Relaxed structures: P42/mnm TiO2(110) on Pnnm PtO2(010)

3 cells of TiO2(110) on 4 of PtO2(010), with [1-10] along [001]; the film is strained by +1.5% and −2.8% in the plane and −0.3% along its normal. The learned potential PET-MAD placed the film on the substrate, for up to three pairs of terminations. DFT then relaxed up to 6 Å on each side of the interface, with the rest of the substrate held and the rest of the film rigid, and the same atoms of each slab alone.

The interface (152 O, 40 Pt and 36 Ti atoms), relaxed in r2SCAN+rVV10:
228
Lattice="6.3087 0 0 0 9.0028 0 0 0 56" pbc="T T F"
O 3.153 2.664 6.794
O 6.307 2.664 6.794
O 3.153 7.165 6.794
O 6.307 7.165 6.794
Pt 1.575 2.214 7.883
Pt 4.729 2.214 7.883
Pt 1.575 6.716 7.883
Pt 4.729 6.716 7.883
O 1.575 3.913 8.931
O 4.73 3.913 8.931
O 1.575 8.415 8.931
O 4.73 8.415 8.931
O 3.152 1.612 8.966
O 6.306 1.612 8.966
O 3.152 6.113 8.966
O 6.306 6.113 8.966
Pt 3.152 0.003 10.097
Pt 6.307 0.003 10.097
Pt 3.152 4.504 10.097
Pt 6.307 4.504 10.097
O 1.576 0.632 11.179
O 4.73 0.632 11.179
O 1.576 5.134 11.179
O 4.73 5.134 11.179
O 0 2.891 11.265
O 3.154 2.891 11.265
O 0 7.392 11.265
O 3.154 7.392 11.265
Pt 1.577 2.251 12.342
Pt 4.731 2.251 12.342
Pt 1.577 6.752 12.342
Pt 4.731 6.752 12.342
O 0 1.621 13.427
O 3.154 1.621 13.427
O 0 6.123 13.427
O 3.154 6.123 13.427
O 1.577 3.872 13.52
O 4.731 3.872 13.52
O 1.577 8.374 13.52
O 4.731 8.374 13.52
Pt 0 0 14.605
Pt 3.154 0 14.605
Pt 0 4.501 14.605
Pt 3.154 4.501 14.605
O 1.577 0.629 15.689
O 4.731 0.629 15.689
O 1.577 5.131 15.689
O 4.731 5.131 15.689
O 0 2.88 15.783
O 3.154 2.88 15.783
O 0 7.381 15.783
O 3.154 7.381 15.783
Pt 1.577 2.251 16.867
Pt 4.731 2.251 16.867
Pt 1.577 6.752 16.867
Pt 4.731 6.752 16.867
O 0 1.621 17.952
O 3.154 1.621 17.952
O 1.577 3.872 18.045
O 4.731 3.872 18.045
O 0 6.123 17.952
O 3.154 6.123 17.952
O 1.577 8.374 18.045
O 4.731 8.374 18.045
Pt 0 0 19.13
Pt 3.154 0 19.13
Pt 0 4.501 19.13
Pt 3.154 4.501 19.13
O 1.577 0.629 20.214
O 4.731 0.629 20.214
O 1.577 5.131 20.214
O 4.731 5.131 20.214
O 0 2.88 20.307
O 3.154 2.88 20.307
O 0 7.381 20.307
O 3.154 7.381 20.307
Pt 1.577 2.251 21.392
Pt 4.731 2.251 21.392
Pt 1.577 6.752 21.392
Pt 4.731 6.752 21.392
O 0 1.621 22.477
O 3.154 1.621 22.477
O 0 6.123 22.477
O 3.154 6.123 22.477
O 1.577 3.872 22.57
O 4.731 3.872 22.57
O 1.577 8.374 22.57
O 4.731 8.374 22.57
Pt 0 0.04 23.637
Pt 3.154 0.027 23.635
Pt 0 4.472 23.651
Pt 3.154 4.476 23.665
O 1.578 0.772 24.645
O 4.731 0.78 24.631
O 1.552 5.073 24.737
O 4.756 5.07 24.741
O 3.155 7.367 24.731
O 6.305 7.456 24.804
O 0.002 2.93 24.942
O 3.156 2.927 24.939
Pt 4.718 6.749 25.81
Pt 1.588 6.75 25.807
Pt 1.586 2.274 26.016
Pt 4.728 2.273 26.012
O 3.145 5.744 26.579
O 0.005 6.289 26.939
O 1.636 8.38 26.889
O 4.687 8.399 26.864
O 0.004 1.592 27.064
O 3.156 1.574 27.086
O 1.566 3.568 27.591
O 4.763 3.583 27.564
Pt 0.011 8.858 27.971
Pt 0.016 4.711 28.073
Pt 3.169 8.857 28.074
Pt 3.179 4.721 28.262
O 4.763 5.771 28.826
O 1.561 5.702 28.905
O 4.813 0.248 29.104
O 1.502 0.224 29.161
O 3.367 4.177 30.266
O 3.376 7.353 30.418
O 3.342 1.313 30.572
Ti 3.551 5.817 31.304
O 5.494 2.795 31.459
O 5.478 5.803 31.54
Ti 3.538 2.769 31.558
Ti 3.57 8.82 31.594
O 5.511 8.777 31.592
O 1.553 2.818 31.708
O 1.593 5.774 31.72
O 1.592 8.782 31.83
Ti 0.411 1.284 31.865
Ti 0.359 4.301 31.898
Ti 0.423 7.287 31.913
O 3.573 4.306 32.913
O 3.598 1.31 33.014
O 3.577 7.282 32.951
O 0.295 1.312 33.671
O 0.285 4.292 33.688
O 0.299 7.282 33.7
Ti 3.498 4.302 34.76
Ti 3.498 7.29 34.797
Ti 3.497 1.299 34.883
O 2.233 2.804 34.893
O 2.233 5.791 34.884
O 4.74 5.792 34.944
O 2.232 8.799 34.897
Ti 0.331 2.794 35.029
O 4.74 2.807 34.961
Ti 0.332 8.802 35.026
O 4.744 8.795 34.957
Ti 0.332 5.796 35.052
O 0.338 1.297 36.21
O 0.338 4.298 36.21
O 0.338 7.299 36.21
O 3.495 1.297 36.904
O 3.495 4.298 36.904
O 3.495 7.299 36.904
Ti 0.34 1.297 38.174
O 1.572 2.801 38.173
Ti 3.495 2.798 38.175
O 5.416 2.793 38.175
Ti 0.34 4.298 38.174
O 1.572 5.802 38.173
Ti 3.495 5.799 38.175
O 5.416 5.795 38.175
Ti 0.34 7.299 38.174
O 1.572 8.803 38.173
Ti 3.495 8.8 38.175
O 5.416 8.795 38.175
O 3.492 1.297 39.444
O 3.492 4.298 39.444
O 3.492 7.299 39.444
O 0.341 1.297 40.139
O 0.341 4.298 40.139
O 0.341 7.299 40.139
Ti 3.494 1.297 41.409
Ti 0.34 2.798 41.409
O 2.261 2.793 41.409
O 4.726 2.801 41.407
Ti 3.494 4.298 41.409
Ti 0.34 5.799 41.409
O 2.261 5.795 41.409
O 4.726 5.802 41.407
Ti 3.494 7.299 41.409
Ti 0.34 8.8 41.409
O 2.261 8.795 41.409
O 4.726 8.803 41.407
O 0.338 1.297 42.679
O 0.338 4.298 42.679
O 0.338 7.299 42.679
O 3.495 1.297 43.373
O 3.495 4.298 43.373
O 3.495 7.299 43.373
Ti 3.509 2.799 44.529
Ti 3.509 5.8 44.529
Ti 3.509 8.801 44.529
O 1.602 2.795 44.674
O 5.388 2.795 44.676
O 1.602 5.795 44.674
O 5.388 5.796 44.676
O 1.602 8.796 44.674
O 5.388 8.797 44.676
Ti 0.354 1.295 44.791
Ti 0.354 4.296 44.791
Ti 0.354 7.297 44.791
O 3.493 1.298 45.898
O 3.493 4.298 45.898
O 3.493 7.299 45.898
O 0.34 1.292 46.628
O 0.34 4.293 46.628
O 0.34 7.294 46.628
Ti 3.496 1.299 47.676
Ti 3.496 4.3 47.676
Ti 3.496 7.301 47.676
O 2.306 2.798 48.012
O 4.683 2.799 48.014
O 2.306 5.799 48.012
O 4.683 5.8 48.014
O 2.306 8.8 48.012
O 4.683 8.801 48.014
Ti 0.341 2.813 48.131
Ti 0.341 5.814 48.131
Ti 0.341 8.815 48.131
O 0.341 1.303 49.174
O 0.341 4.304 49.174
O 0.341 7.305 49.174

The strained slab of P42/mnm TiO2(110) alone (72 O and 36 Ti atoms), relaxed in r2SCAN+rVV10:
108
Lattice="6.3087 0 0 0 9.0028 0 0 0 32" pbc="T T F"
O 3.459 1.307 6.622
O 3.459 4.308 6.622
O 3.459 7.309 6.622
Ti 3.458 2.808 7.665
Ti 3.458 5.809 7.665
Ti 3.458 8.81 7.665
O 1.491 2.808 7.769
O 5.427 2.808 7.768
O 1.491 5.809 7.769
O 5.427 5.809 7.768
O 1.491 8.809 7.769
O 5.427 8.809 7.768
Ti 0.304 1.308 8.1
Ti 0.304 4.308 8.1
Ti 0.304 7.309 8.1
O 3.459 1.307 9.172
O 3.459 4.308 9.172
O 3.459 7.309 9.172
O 0.304 1.308 9.884
O 0.304 4.309 9.884
O 0.304 7.309 9.884
Ti 3.46 1.309 11.009
Ti 3.46 4.31 11.009
Ti 3.46 7.311 11.009
O 2.199 2.808 11.13
O 4.718 2.808 11.129
O 2.199 5.809 11.13
O 4.718 5.809 11.129
O 2.199 8.81 11.13
O 4.718 8.81 11.129
Ti 0.305 2.811 11.255
Ti 0.305 5.812 11.255
Ti 0.305 8.813 11.255
O 0.303 1.309 12.418
O 0.303 4.309 12.418
O 0.303 7.311 12.418
O 3.46 1.309 13.112
O 3.46 4.31 13.112
O 3.46 7.311 13.112
Ti 0.305 1.308 14.382
O 1.537 2.813 14.38
Ti 3.46 2.809 14.383
O 5.381 2.805 14.383
Ti 0.305 4.309 14.382
O 1.537 5.814 14.38
Ti 3.46 5.81 14.383
O 5.381 5.806 14.383
Ti 0.305 7.31 14.382
O 1.537 8.815 14.38
Ti 3.46 8.811 14.383
O 5.381 8.807 14.383
O 3.458 1.309 15.652
O 3.458 4.309 15.652
O 3.458 7.311 15.652
O 0.306 1.309 16.347
O 0.306 4.31 16.347
O 0.306 7.311 16.347
Ti 3.46 1.308 17.617
Ti 0.306 2.809 17.617
O 2.227 2.805 17.617
O 4.692 2.813 17.615
Ti 3.46 4.309 17.617
Ti 0.306 5.81 17.617
O 2.227 5.806 17.617
O 4.692 5.814 17.615
Ti 3.46 7.31 17.617
Ti 0.306 8.811 17.617
O 2.227 8.807 17.617
O 4.692 8.815 17.615
O 0.303 1.309 18.887
O 0.303 4.309 18.887
O 0.303 7.311 18.887
O 3.46 1.309 19.581
O 3.46 4.31 19.581
O 3.46 7.311 19.581
Ti 3.475 2.811 20.737
Ti 3.475 5.811 20.737
Ti 3.475 8.812 20.737
O 1.567 2.806 20.882
O 5.354 2.807 20.884
O 1.567 5.807 20.882
O 5.354 5.807 20.884
O 1.567 8.808 20.882
O 5.354 8.808 20.884
Ti 0.319 1.307 20.999
Ti 0.319 4.308 20.999
Ti 0.319 7.309 20.999
O 3.458 1.309 22.106
O 3.458 4.31 22.106
O 3.458 7.311 22.106
O 0.306 1.304 22.836
O 0.306 4.305 22.836
O 0.306 7.306 22.836
Ti 3.461 1.311 23.884
Ti 3.461 4.312 23.884
Ti 3.461 7.312 23.884
O 2.271 2.81 24.22
O 4.649 2.811 24.222
O 2.271 5.811 24.22
O 4.649 5.812 24.222
O 2.271 8.812 24.22
O 4.649 8.813 24.222
Ti 0.307 2.825 24.34
Ti 0.307 5.825 24.34
Ti 0.307 8.826 24.34
O 0.306 1.315 25.382
O 0.306 4.316 25.382
O 0.306 7.317 25.382
